Relaxed structures: R-3 CaSnO3(01-12) on 4H SiC(0001)B

2 cells of CaSnO3(01-12) on 8 of SiC(0001)B, with [01-1-1] along [11-20]; the film is strained by +2.5% and −3.3% in the plane and +1.0% along its normal. The learned potential PET-MAD placed the film on the substrate, for up to three pairs of terminations. DFT then relaxed up to 6 Å on each side of the interface, with the rest of the substrate held and the rest of the film rigid, and the same atoms of each slab alone.

The interface (80 C, 20 Ca, 60 O, 80 Si and 20 Sn atoms), relaxed in r2SCAN+rVV10:
260
Lattice="6.1479 0 0 0 10.6485 0 0 0 57.6" pbc="T T F"
Si 4.613 2.718 6.793
Si 3.12 5.3 6.794
Si 6.101 5.298 6.796
Si 1.539 8.043 6.793
Si 0.047 10.624 6.794
Si 3.027 10.623 6.796
C 1.537 0.869 7.046
C 4.61 0.888 7.016
C 3.093 3.561 7.047
C 6.135 3.558 7.044
C 1.536 6.212 7.016
C 4.611 6.193 7.046
C 0.019 8.886 7.047
C 3.061 8.883 7.044
Si 1.537 0.919 8.908
Si 0.029 3.534 8.907
Si 3.049 3.534 8.908
Si 4.611 6.243 8.908
Si 3.103 8.858 8.907
Si 6.123 8.859 8.908
Si 4.612 0.889 9.02
Si 1.538 6.213 9.02
C 1.538 2.662 9.575
C 4.612 2.668 9.555
C 3.079 5.322 9.555
C 6.144 5.322 9.555
C 1.538 7.992 9.555
C 4.612 7.987 9.575
C 0.005 10.646 9.555
C 3.07 10.646 9.555
Si 0 0 11.455
Si 3.074 0 11.455
Si 1.537 2.662 11.455
Si 4.611 2.662 11.455
Si 0 5.324 11.455
Si 3.074 5.324 11.455
Si 1.537 7.986 11.455
Si 4.611 7.986 11.455
C 0 1.775 12.079
C 3.074 1.775 12.079
C 1.537 4.437 12.079
C 4.611 4.437 12.079
C 0 7.099 12.079
C 3.074 7.099 12.079
C 1.537 9.761 12.079
C 4.611 9.761 12.079
Si 0 1.775 13.97
Si 3.074 1.775 13.97
Si 1.537 4.437 13.97
Si 4.611 4.437 13.97
Si 0 7.099 13.97
Si 3.074 7.099 13.97
Si 1.537 9.761 13.97
Si 4.611 9.761 13.97
C 0 0 14.601
C 3.074 0 14.601
C 1.537 2.662 14.601
C 4.611 2.662 14.601
C 0 5.324 14.601
C 3.074 5.324 14.601
C 1.537 7.986 14.601
C 4.611 7.986 14.601
Si 0 0 16.487
Si 3.074 0 16.487
Si 1.537 2.662 16.487
Si 4.611 2.662 16.487
Si 0 5.324 16.487
Si 3.074 5.324 16.487
Si 1.537 7.986 16.487
Si 4.611 7.986 16.487
C 1.537 0.887 17.11
C 4.611 0.887 17.11
C 0 3.549 17.11
C 3.074 3.549 17.11
C 1.537 6.212 17.11
C 4.611 6.212 17.11
C 0 8.874 17.11
C 3.074 8.874 17.11
Si 1.537 0.887 19.002
Si 4.611 0.887 19.002
Si 0 3.549 19.002
Si 3.074 3.549 19.002
Si 1.537 6.212 19.002
Si 4.611 6.212 19.002
Si 0 8.874 19.002
Si 3.074 8.874 19.002
C 0 0 19.633
C 3.074 0 19.633
C 1.537 2.662 19.633
C 4.611 2.662 19.633
C 0 5.324 19.633
C 3.074 5.324 19.633
C 1.537 7.986 19.633
C 4.611 7.986 19.633
Si 0 0 21.518
Si 3.074 0 21.518
Si 1.537 2.662 21.518
Si 4.611 2.662 21.518
Si 0 5.324 21.518
Si 3.074 5.324 21.518
Si 1.537 7.986 21.518
Si 4.611 7.986 21.518
C 0 1.775 22.141
C 3.074 1.775 22.141
C 1.537 4.437 22.141
C 4.611 4.437 22.141
C 0 7.099 22.141
C 3.074 7.099 22.141
C 1.537 9.761 22.141
C 4.611 9.761 22.141
Si 0 1.775 24.033
Si 3.074 1.775 24.033
Si 1.537 4.437 24.033
Si 4.611 4.437 24.033
Si 0 7.099 24.033
Si 3.074 7.099 24.033
Si 1.537 9.761 24.033
Si 4.611 9.761 24.033
C 0 0 24.664
C 3.074 0 24.664
C 1.537 2.662 24.664
C 4.611 2.662 24.664
C 0 5.324 24.664
C 3.074 5.324 24.664
C 1.537 7.986 24.664
C 4.611 7.986 24.664
Si 3.066 0.029 26.538
Si 0 5.302 26.53
Si 3.075 5.302 26.541
Si 1.523 7.991 26.535
Si 4.62 7.993 26.542
Si 1.531 2.659 26.589
Si 4.607 2.664 26.591
Si 0.001 10.646 26.574
C 1.538 6.197 27.105
C 4.615 6.199 27.118
C 3.065 8.882 27.101
C 1.532 0.895 27.181
C 4.609 0.893 27.154
C 0.001 3.562 27.244
C 0 8.848 27.217
C 3.06 3.559 27.266
Si 1.517 6.186 28.945
Si 3.058 8.999 28.945
Si 4.654 6.207 28.966
Si 1.519 0.822 29.109
Si 4.61 0.83 29.055
Si 3.047 3.563 29.223
Si 6.147 3.562 29.196
Si 0.01 8.889 29.17
C 4.521 7.956 29.641
C 3.075 0.007 29.67
C 4.605 2.628 29.711
C 0.014 5.418 29.699
C 1.609 7.91 29.651
C 6.133 10.631 29.683
C 1.497 2.61 29.805
C 3.089 5.451 29.755
Si 3.081 7.2 30.607
Si 4.692 2.446 31.51
Ca 4.312 9.736 31.715
Sn 0.239 6.665 31.812
Sn 1.315 1.754 31.975
O 5.552 3.708 32.063
O 3.164 7.531 32.15
O 3.233 2.556 32.226
O 5.362 1.156 32.31
O 6.126 8.578 32.381
Ca 3.454 4.804 32.588
O 1.472 5.5 32.947
O 1.972 0.165 33.09
O 5.145 6.04 33.34
O 1.191 2.643 33.947
Sn 0.124 4.372 33.941
Sn 0.612 9.615 34.038
Ca 3.828 1.438 34.17
Ca 3.702 7.543 34.302
O 4.648 9.631 34.434
O 4.451 3.66 34.651
O 1.612 8.113 34.671
O 0.365 4.988 35.896
O 0.387 10.556 35.927
O 3.58 6.237 36.23
O 3.501 0.913 36.287
Ca 1.28 1.958 36.251
Sn 4.555 4.477 36.523
Ca 1.25 7.036 36.453
Sn 4.606 9.864 36.539
O 2.957 3.445 37.223
O 2.957 8.77 37.223
O 5.633 2.901 37.388
O 5.633 8.225 37.388
Sn 4.005 1.847 38.094
Sn 4.005 7.171 38.094
Ca 1.153 4.485 38.227
Ca 1.153 9.809 38.227
O 5.014 0.096 38.378
O 5.014 5.42 38.378
O 2.048 1.204 38.641
O 2.048 6.528 38.641
O 3.952 2.482 40.05
O 3.952 7.806 40.05
O 0.983 3.587 40.312
O 0.983 8.912 40.312
Ca 4.847 4.522 40.464
Ca 4.847 9.847 40.464
Sn 1.994 1.838 40.598
Sn 1.994 7.162 40.598
O 0.367 0.783 41.304
O 0.367 6.107 41.304
O 3.042 0.239 41.469
O 3.042 5.563 41.469
Sn 1.415 4.509 42.175
Sn 1.415 9.833 42.175
Ca 4.71 1.823 42.308
Ca 4.71 7.147 42.308
O 2.424 2.758 42.459
O 2.424 8.082 42.459
O 5.606 3.866 42.722
O 5.606 9.19 42.722
O 1.362 5.144 44.131
O 1.362 10.468 44.131
O 4.541 0.925 44.393
O 4.541 6.25 44.393
Ca 2.257 1.86 44.545
Ca 2.257 7.185 44.545
Sn 5.552 4.5 44.679
Sn 5.552 9.824 44.679
O 3.925 3.445 45.385
O 3.925 8.77 45.385
O 0.453 2.901 45.55
O 0.453 8.225 45.55
Sn 4.983 1.851 46.264
Ca 2.113 4.505 46.341
Sn 4.983 7.175 46.264
Ca 2.113 9.829 46.341
O 5.992 0.097 46.534
O 5.992 5.421 46.534
O 3.043 1.188 46.817
O 3.043 6.513 46.817
O 4.95 2.466 48.229
O 4.95 7.79 48.229
O 1.958 3.592 48.353
O 1.958 8.916 48.353
Ca 5.767 4.573 48.648
Ca 5.767 9.898 48.648
Sn 2.973 1.859 48.766
Sn 2.973 7.183 48.766
O 1.316 0.858 49.486
O 1.316 6.183 49.486
O 3.962 0.266 49.712
O 3.962 5.59 49.712
Sn 2.303 4.459 50.186
Sn 2.303 9.784 50.186
Ca 5.636 1.965 50.551
O 3.453 2.851 50.561
Ca 5.636 7.289 50.551
O 3.453 8.175 50.561
O 0.511 3.918 50.822
O 0.511 9.242 50.822

The strained slab of R-3 CaSnO3(01-12) alone (20 Ca, 60 O and 20 Sn atoms), relaxed in r2SCAN+rVV10:
100
Lattice="6.1479 0 0 0 10.6485 0 0 0 32" pbc="T T F"
O 2.821 2.413 6.57
O 2.821 7.737 6.57
O 6.03 3.469 6.83
Ca 3.848 4.358 6.85
O 6.03 8.793 6.83
Ca 3.848 9.682 6.85
Sn 1.035 1.868 7.212
Sn 1.035 7.193 7.212
O 5.524 0.738 7.671
O 5.524 6.062 7.671
O 2.019 0.145 7.903
O 2.019 5.469 7.903
Sn 0.36 4.472 8.617
Sn 0.36 9.796 8.617
Ca 3.72 1.75 8.743
Ca 3.72 7.074 8.743
O 1.365 2.734 9.036
O 1.365 8.058 9.036
O 4.53 3.861 9.16
O 4.53 9.185 9.16
O 0.287 5.141 10.561
O 0.287 10.465 10.561
O 3.494 0.902 10.853
O 3.494 6.226 10.853
Ca 1.223 1.819 11.051
Sn 4.501 4.476 11.126
Ca 1.223 7.144 11.051
Sn 4.501 9.8 11.126
O 2.883 3.426 11.837
O 2.883 8.75 11.837
O 5.559 2.881 12.002
O 5.559 8.205 12.002
Sn 3.932 1.827 12.708
Sn 3.932 7.151 12.708
Ca 1.079 4.465 12.841
Ca 1.079 9.79 12.841
O 4.941 0.076 12.992
O 4.941 5.4 12.992
O 1.974 1.184 13.255
O 1.974 6.508 13.255
O 3.878 2.462 14.664
O 3.878 7.786 14.664
O 0.909 3.568 14.926
O 0.909 8.892 14.926
Ca 4.773 4.503 15.078
Ca 4.773 9.827 15.078
Sn 1.921 1.818 15.212
Sn 1.921 7.143 15.212
O 0.293 0.763 15.918
O 0.293 6.088 15.918
O 2.969 0.219 16.083
O 2.969 5.543 16.083
Sn 1.342 4.489 16.789
Sn 1.342 9.813 16.789
Ca 4.637 1.803 16.922
Ca 4.637 7.128 16.922
O 2.351 2.738 17.073
O 2.351 8.062 17.073
O 5.533 3.846 17.337
O 5.533 9.17 17.337
O 1.288 5.124 18.745
O 1.288 10.448 18.745
O 4.467 0.905 19.007
O 4.467 6.23 19.007
Ca 2.183 1.841 19.159
Ca 2.183 7.165 19.159
Sn 5.479 4.48 19.293
Sn 5.479 9.805 19.293
O 3.851 3.426 19.999
O 3.851 8.75 19.999
O 0.379 2.881 20.164
O 0.379 8.205 20.164
Sn 4.91 1.831 20.878
Sn 4.91 7.155 20.878
Ca 2.04 4.485 20.955
Ca 2.04 9.809 20.955
O 5.919 0.077 21.148
O 5.919 5.401 21.148
O 2.97 1.169 21.431
O 2.97 6.493 21.431
O 4.877 2.446 22.843
O 4.877 7.771 22.843
O 1.885 3.572 22.967
O 1.885 8.897 22.967
Ca 5.694 4.553 23.262
Ca 5.694 9.878 23.262
Sn 2.9 1.839 23.38
Sn 2.9 7.163 23.38
O 1.243 0.838 24.1
O 1.243 6.163 24.1
O 3.889 0.246 24.326
O 3.889 5.57 24.326
Sn 2.23 4.44 24.8
Sn 2.23 9.764 24.8
Ca 5.563 1.945 25.165
O 3.38 2.831 25.175
Ca 5.563 7.269 25.165
O 3.38 8.156 25.175
O 0.438 3.898 25.436
O 0.438 9.222 25.436

The interface (80 C, 20 Ca, 60 O, 80 Si and 20 Sn atoms), relaxed in r2SCAN+rVV10:
260
Lattice="6.1479 0 0 0 10.6485 0 0 0 60.48" pbc="T T F"
C 1.537 4.431 7.732
C 4.611 9.755 7.732
Si 4.61 0.685 8.844
Si 0.17 3.648 8.847
Si 2.901 3.646 8.844
Si 1.536 6.01 8.844
Si 3.244 8.972 8.847
Si 5.974 8.971 8.844
C 4.608 2.66 9.202
C 1.535 7.985 9.202
Si 1.534 0.886 9.421
Si 4.607 6.21 9.421
C 0.013 0.008 9.682
C 3.054 0.009 9.683
C 1.534 2.643 9.684
C 3.087 5.332 9.682
C 6.128 5.334 9.683
C 4.607 7.967 9.684
Si 4.61 2.663 11.37
Si 1.536 7.988 11.37
Si 1.534 2.668 11.556
Si 0.004 5.321 11.557
Si 3.064 5.32 11.557
Si 4.608 7.993 11.556
Si 3.078 10.645 11.557
Si 6.138 10.645 11.557
C 3.091 1.785 12.108
C 6.128 1.784 12.107
C 1.534 4.436 12.144
C 4.608 4.417 12.107
C 0.017 7.11 12.108
C 3.054 7.108 12.107
C 1.534 9.742 12.107
C 4.608 9.761 12.144
Si 0 1.775 14.019
Si 3.074 1.775 14.019
Si 1.537 4.437 14.019
Si 4.611 4.437 14.019
Si 0 7.099 14.019
Si 3.074 7.099 14.019
Si 1.537 9.761 14.019
Si 4.611 9.761 14.019
C 0 0 14.65
C 3.074 0 14.65
C 1.537 2.662 14.65
C 4.611 2.662 14.65
C 0 5.324 14.65
C 3.074 5.324 14.65
C 1.537 7.986 14.65
C 4.611 7.986 14.65
Si 0 0 16.535
Si 3.074 0 16.535
Si 1.537 2.662 16.535
Si 4.611 2.662 16.535
Si 0 5.324 16.535
Si 3.074 5.324 16.535
Si 1.537 7.986 16.535
Si 4.611 7.986 16.535
C 1.537 0.887 17.159
C 4.611 0.887 17.159
C 0 3.549 17.159
C 3.074 3.549 17.159
C 1.537 6.212 17.159
C 4.611 6.212 17.159
C 0 8.874 17.159
C 3.074 8.874 17.159
Si 1.537 0.887 19.05
Si 4.611 0.887 19.05
Si 0 3.549 19.05
Si 3.074 3.549 19.05
Si 1.537 6.212 19.05
Si 4.611 6.212 19.05
Si 0 8.874 19.05
Si 3.074 8.874 19.05
C 0 0 19.681
C 3.074 0 19.681
C 1.537 2.662 19.681
C 4.611 2.662 19.681
C 0 5.324 19.681
C 3.074 5.324 19.681
C 1.537 7.986 19.681
C 4.611 7.986 19.681
Si 0 0 21.567
Si 3.074 0 21.567
Si 1.537 2.662 21.567
Si 4.611 2.662 21.567
Si 0 5.324 21.567
Si 3.074 5.324 21.567
Si 1.537 7.986 21.567
Si 4.611 7.986 21.567
C 0 1.775 22.19
C 3.074 1.775 22.19
C 1.537 4.437 22.19
C 4.611 4.437 22.19
C 0 7.099 22.19
C 3.074 7.099 22.19
C 1.537 9.761 22.19
C 4.611 9.761 22.19
Si 0 1.775 24.082
Si 3.074 1.775 24.082
Si 1.537 4.437 24.082
Si 4.611 4.437 24.082
Si 0 7.099 24.082
Si 3.074 7.099 24.082
Si 1.537 9.761 24.082
Si 4.611 9.761 24.082
C 0 0 24.712
C 3.074 0 24.712
C 1.537 2.662 24.712
C 4.611 2.662 24.712
C 0 5.324 24.712
C 3.074 5.324 24.712
C 1.537 7.986 24.712
C 4.611 7.986 24.712
Si 0 0 26.598
Si 3.074 0 26.598
Si 1.537 2.662 26.598
Si 4.611 2.662 26.598
Si 0 5.324 26.598
Si 3.074 5.324 26.598
Si 1.537 7.986 26.598
Si 4.611 7.986 26.598
C 1.524 0.881 27.242
C 4.619 0.888 27.246
C 3.084 3.547 27.186
C 0.006 3.555 27.227
C 1.535 6.218 27.214
C 4.611 6.209 27.2
C 3.067 8.866 27.191
C 6.143 8.881 27.256
Si 0.034 3.545 29.123
Si 3.112 3.534 29.055
Si 1.535 6.239 29.097
Si 4.59 6.22 29.076
Si 3.046 8.86 29.064
Si 1.509 0.867 29.167
Si 4.633 0.887 29.167
Si 6.118 8.894 29.191
C 1.606 2.667 29.701
C 0.003 5.341 29.718
C 3.066 5.302 29.662
C 4.551 7.968 29.71
C 3.067 10.619 29.68
C 4.639 2.691 29.763
C 1.528 8.005 29.775
C 6.123 10.644 29.946
Si 2.941 5.16 31.508
Si 5.954 5.584 31.542
Si 3.185 10.434 31.506
Si 1.78 2.678 31.572
Si 4.391 7.974 31.597
Si 4.778 2.659 31.671
Si 1.449 7.948 31.695
Si 0.137 0.262 32.123
C 3.293 1.605 32.188
C 2.913 6.915 32.243
C 6 7.249 32.239
C 0.242 2.06 32.255
C 4.622 4.501 32.272
C 1.645 9.757 32.403
O 5.309 10.575 33.487
O 4.667 4.841 33.687
O 2.087 9.831 33.851
Sn 3.315 0.935 34.255
Ca 0.091 3.357 34.319
O 2.025 4.462 34.293
Sn 3.114 6.154 34.308
Ca 6.103 8.657 34.315
O 1.728 1.81 35.24
O 1.586 7.213 35.238
O 4.289 7.65 35.223
O 4.386 2.345 35.337
Sn 2.736 3.483 35.982
Sn 2.716 8.731 35.977
O 3.754 10.445 36.001
Ca 6.039 0.811 36.075
Ca 5.943 6.036 36.115
O 3.73 5.231 36.239
O 0.812 9.469 36.508
O 0.726 4.058 36.571
O 2.679 2.813 37.935
O 2.689 8.164 37.93
O 5.843 7.031 38.147
Ca 3.548 0.751 38.224
O 5.83 1.671 38.165
Ca 3.535 6.079 38.325
Sn 0.695 3.429 38.469
Sn 0.701 8.775 38.453
O 5.216 4.499 39.148
O 5.216 9.823 39.148
O 1.744 5.044 39.312
O 1.744 10.368 39.312
Sn 0.116 0.774 40.019
Sn 0.116 6.098 40.019
Ca 3.412 3.459 40.151
Ca 3.412 8.784 40.151
O 1.125 2.524 40.303
O 1.125 7.849 40.303
O 4.307 1.417 40.566
O 4.307 6.741 40.566
O 0.063 0.139 41.975
O 0.063 5.463 41.975
O 3.242 4.357 42.237
O 3.242 9.681 42.237
Ca 0.958 3.422 42.389
Ca 0.958 8.746 42.389
Sn 4.253 0.782 42.523
Sn 4.253 6.106 42.523
O 2.626 1.837 43.229
O 2.626 7.161 43.229
O 5.302 2.381 43.393
O 5.302 7.706 43.393
Sn 3.674 3.436 44.1
Sn 3.674 8.76 44.1
Ca 0.822 0.797 44.233
Ca 0.822 6.121 44.233
O 4.684 5.186 44.384
O 4.684 10.511 44.384
O 1.717 4.079 44.647
O 1.717 9.403 44.647
O 3.621 2.801 46.056
O 3.621 8.125 46.056
O 0.652 1.695 46.318
O 0.652 7.019 46.318
Ca 4.516 0.76 46.47
Ca 4.516 6.084 46.47
Sn 1.663 3.444 46.604
Sn 1.663 8.769 46.604
O 0.036 4.499 47.31
O 0.036 9.823 47.31
O 2.712 5.044 47.474
O 2.712 10.368 47.474
Sn 1.094 0.769 48.189
Sn 1.094 6.094 48.189
Ca 4.373 3.44 48.265
Ca 4.373 8.764 48.265
O 2.103 2.523 48.458
O 2.103 7.847 48.458
O 5.302 1.432 48.742
O 5.302 6.756 48.742
O 1.061 0.154 50.153
O 1.061 5.479 50.153
O 4.217 4.352 50.278
O 4.217 9.677 50.278
Ca 1.879 3.371 50.573
Ca 1.879 8.695 50.573
Sn 5.232 0.762 50.691
Sn 5.232 6.086 50.691
O 3.575 1.762 51.411
O 3.575 7.086 51.411
O 0.074 2.355 51.636
O 0.074 7.679 51.636
Sn 4.562 3.485 52.111
Sn 4.562 8.809 52.111
Ca 1.748 0.656 52.476
O 5.712 5.093 52.485
Ca 1.748 5.98 52.476
O 5.712 10.418 52.485
O 2.77 4.027 52.747
O 2.77 9.351 52.747

The interface (80 C, 20 Ca, 60 O, 80 Si and 20 Sn atoms), relaxed in r2SCAN+rVV10:
260
Lattice="6.1479 0 0 0 10.6485 0 0 0 57.6" pbc="T T F"
Si 1.573 0.908 6.638
Si 4.57 0.908 6.64
Si 3.072 3.503 6.637
Si 1.496 6.232 6.64
Si 4.647 6.232 6.638
Si 6.146 8.827 6.637
C 3.072 0.026 6.921
C 1.562 2.645 6.928
C 4.585 2.647 6.923
C 3.072 5.322 6.887
C 6.146 5.35 6.921
C 1.511 7.971 6.923
C 4.636 7.969 6.928
C 6.146 10.647 6.887
Si 1.53 2.666 8.809
Si 4.617 2.666 8.807
Si 6.146 5.317 8.806
Si 1.543 7.99 8.807
Si 4.604 7.99 8.809
Si 3.072 10.641 8.806
Si 6.146 0 8.899
Si 3.072 5.325 8.899
C 6.147 1.779 9.44
C 1.532 4.435 9.44
C 4.613 4.434 9.44
C 3.073 7.103 9.44
C 1.539 9.759 9.44
C 4.606 9.759 9.44
C 3.073 1.774 9.459
C 6.147 7.099 9.459
Si 0 1.775 11.345
Si 3.074 1.775 11.345
Si 1.537 4.437 11.345
Si 4.611 4.437 11.345
Si 0 7.099 11.345
Si 3.074 7.099 11.345
Si 1.537 9.761 11.345
Si 4.611 9.761 11.345
C 0 0 11.976
C 3.074 0 11.976
C 1.537 2.662 11.976
C 4.611 2.662 11.976
C 0 5.324 11.976
C 3.074 5.324 11.976
C 1.537 7.986 11.976
C 4.611 7.986 11.976
Si 0 0 13.861
Si 3.074 0 13.861
Si 1.537 2.662 13.861
Si 4.611 2.662 13.861
Si 0 5.324 13.861
Si 3.074 5.324 13.861
Si 1.537 7.986 13.861
Si 4.611 7.986 13.861
C 1.537 0.887 14.485
C 4.611 0.887 14.485
C 0 3.549 14.485
C 3.074 3.549 14.485
C 1.537 6.212 14.485
C 4.611 6.212 14.485
C 0 8.874 14.485
C 3.074 8.874 14.485
Si 1.537 0.887 16.376
Si 4.611 0.887 16.376
Si 0 3.549 16.376
Si 3.074 3.549 16.376
Si 1.537 6.212 16.376
Si 4.611 6.212 16.376
Si 0 8.874 16.376
Si 3.074 8.874 16.376
C 0 0 17.007
C 3.074 0 17.007
C 1.537 2.662 17.007
C 4.611 2.662 17.007
C 0 5.324 17.007
C 3.074 5.324 17.007
C 1.537 7.986 17.007
C 4.611 7.986 17.007
Si 0 0 18.893
Si 3.074 0 18.893
Si 1.537 2.662 18.893
Si 4.611 2.662 18.893
Si 0 5.324 18.893
Si 3.074 5.324 18.893
Si 1.537 7.986 18.893
Si 4.611 7.986 18.893
C 0 1.775 19.516
C 3.074 1.775 19.516
C 1.537 4.437 19.516
C 4.611 4.437 19.516
C 0 7.099 19.516
C 3.074 7.099 19.516
C 1.537 9.761 19.516
C 4.611 9.761 19.516
Si 0 1.775 21.408
Si 3.074 1.775 21.408
Si 1.537 4.437 21.408
Si 4.611 4.437 21.408
Si 0 7.099 21.408
Si 3.074 7.099 21.408
Si 1.537 9.761 21.408
Si 4.611 9.761 21.408
C 0 0 22.038
C 3.074 0 22.038
C 1.537 2.662 22.038
C 4.611 2.662 22.038
C 0 5.324 22.038
C 3.074 5.324 22.038
C 1.537 7.986 22.038
C 4.611 7.986 22.038
Si 0 0 23.924
Si 3.074 0 23.924
Si 1.537 2.662 23.924
Si 4.611 2.662 23.924
Si 0 5.324 23.924
Si 3.074 5.324 23.924
Si 1.537 7.986 23.924
Si 4.611 7.986 23.924
C 1.537 0.887 24.547
C 4.611 0.887 24.547
C 0 3.549 24.547
C 3.074 3.549 24.547
C 1.537 6.212 24.547
C 4.611 6.212 24.547
C 0 8.874 24.547
C 3.074 8.874 24.547
Si 1.547 0.889 26.44
Si 4.615 0.905 26.439
Si 3.1 3.541 26.446
Si 6.127 3.534 26.439
Si 1.547 6.213 26.44
Si 4.615 6.229 26.439
Si 3.1 8.866 26.446
Si 6.127 8.859 26.439
C 1.541 2.689 27.041
C 6.144 5.312 27.019
C 1.541 8.013 27.042
C 6.144 10.636 27.019
C 3.099 5.32 27.052
C 3.099 10.644 27.052
C 4.61 2.649 27.179
C 4.609 7.973 27.179
Si 1.526 2.738 28.897
Si 3.165 5.286 28.919
Si 6.087 5.273 28.864
Si 1.525 8.062 28.897
Si 3.164 10.611 28.919
Si 6.087 10.598 28.864
Si 4.619 2.62 29.223
Si 4.619 7.944 29.223
C 0.102 1.701 29.557
C 2.94 1.722 29.628
C 1.556 4.511 29.564
C 0.102 7.025 29.557
C 2.94 7.047 29.628
C 1.556 9.835 29.564
C 4.652 4.452 29.688
C 4.651 9.776 29.688
Si 1.492 0.814 30.498
Si 1.492 6.138 30.498
O 1.265 0.83 32.087
O 1.264 6.154 32.087
O 4.34 1.856 32.228
Ca 2.274 3.01 32.197
O 4.34 7.18 32.228
Ca 2.274 8.335 32.197
Sn 5.257 0.087 32.385
Sn 5.258 5.412 32.388
O 0.256 3.846 33.159
O 3.715 4.406 33.24
O 0.255 9.17 33.157
O 3.715 9.73 33.239
Sn 4.838 2.757 34.023
Sn 4.837 8.083 34.023
Ca 1.906 0.183 34.228
Ca 1.907 5.508 34.228
O 5.789 0.98 34.306
O 5.79 6.305 34.307
O 2.842 2.191 34.578
O 2.842 7.516 34.578
O 4.788 3.419 35.97
O 4.788 8.744 35.97
O 1.778 4.537 36.26
O 1.778 9.861 36.26
Ca 5.638 0.15 36.407
Ca 5.638 5.474 36.407
Sn 2.808 2.8 36.52
Sn 2.808 8.125 36.521
O 1.178 1.743 37.225
O 1.178 7.067 37.225
O 3.854 1.198 37.39
O 3.854 6.523 37.39
Sn 2.226 0.144 38.096
Sn 2.226 5.468 38.096
Ca 5.522 2.783 38.229
Ca 5.522 8.107 38.229
O 3.236 3.718 38.38
O 3.236 9.042 38.38
O 0.269 4.825 38.644
O 0.269 10.15 38.644
O 2.173 0.779 40.052
O 2.173 6.104 40.052
O 5.352 1.885 40.315
O 5.352 7.209 40.315
Ca 3.068 2.82 40.467
Ca 3.068 8.144 40.467
Sn 0.215 0.136 40.6
Sn 0.215 5.46 40.6
O 4.736 4.405 41.307
O 4.736 9.729 41.307
O 1.264 3.861 41.471
O 1.264 9.185 41.471
Sn 5.784 2.806 42.177
Sn 5.784 8.131 42.177
Ca 2.932 0.121 42.31
Ca 2.932 5.445 42.31
O 0.646 1.056 42.462
O 0.646 6.38 42.462
O 3.827 2.163 42.725
O 3.827 7.487 42.725
O 5.731 3.441 44.133
O 5.731 8.766 44.133
O 2.762 4.547 44.396
O 2.762 9.871 44.396
Ca 0.478 0.158 44.548
Ca 0.478 5.482 44.548
Sn 3.773 2.798 44.681
Sn 3.773 8.122 44.681
O 2.146 1.743 45.388
O 2.146 7.067 45.388
O 4.822 1.198 45.552
O 4.822 6.523 45.552
Sn 3.204 0.148 46.267
Ca 0.335 2.802 46.343
Sn 3.204 5.473 46.267
Ca 0.335 8.127 46.343
O 4.213 3.719 46.536
O 4.213 9.043 46.536
O 1.264 4.81 46.82
O 1.264 10.135 46.82
O 3.171 0.764 48.231
O 3.171 6.088 48.231
O 0.179 1.89 48.355
O 0.179 7.214 48.355
Ca 3.989 2.871 48.65
Ca 3.989 8.195 48.65
Sn 1.194 0.156 48.768
Sn 1.194 5.48 48.768
O 5.685 4.48 49.488
O 5.685 9.804 49.488
O 2.184 3.888 49.714
O 2.184 9.212 49.714
Sn 0.524 2.757 50.188
Sn 0.524 8.081 50.188
Ca 3.858 0.262 50.554
O 1.674 1.149 50.563
Ca 3.858 5.587 50.554
O 1.674 6.473 50.563
O 4.88 2.216 50.825
O 4.88 7.54 50.825
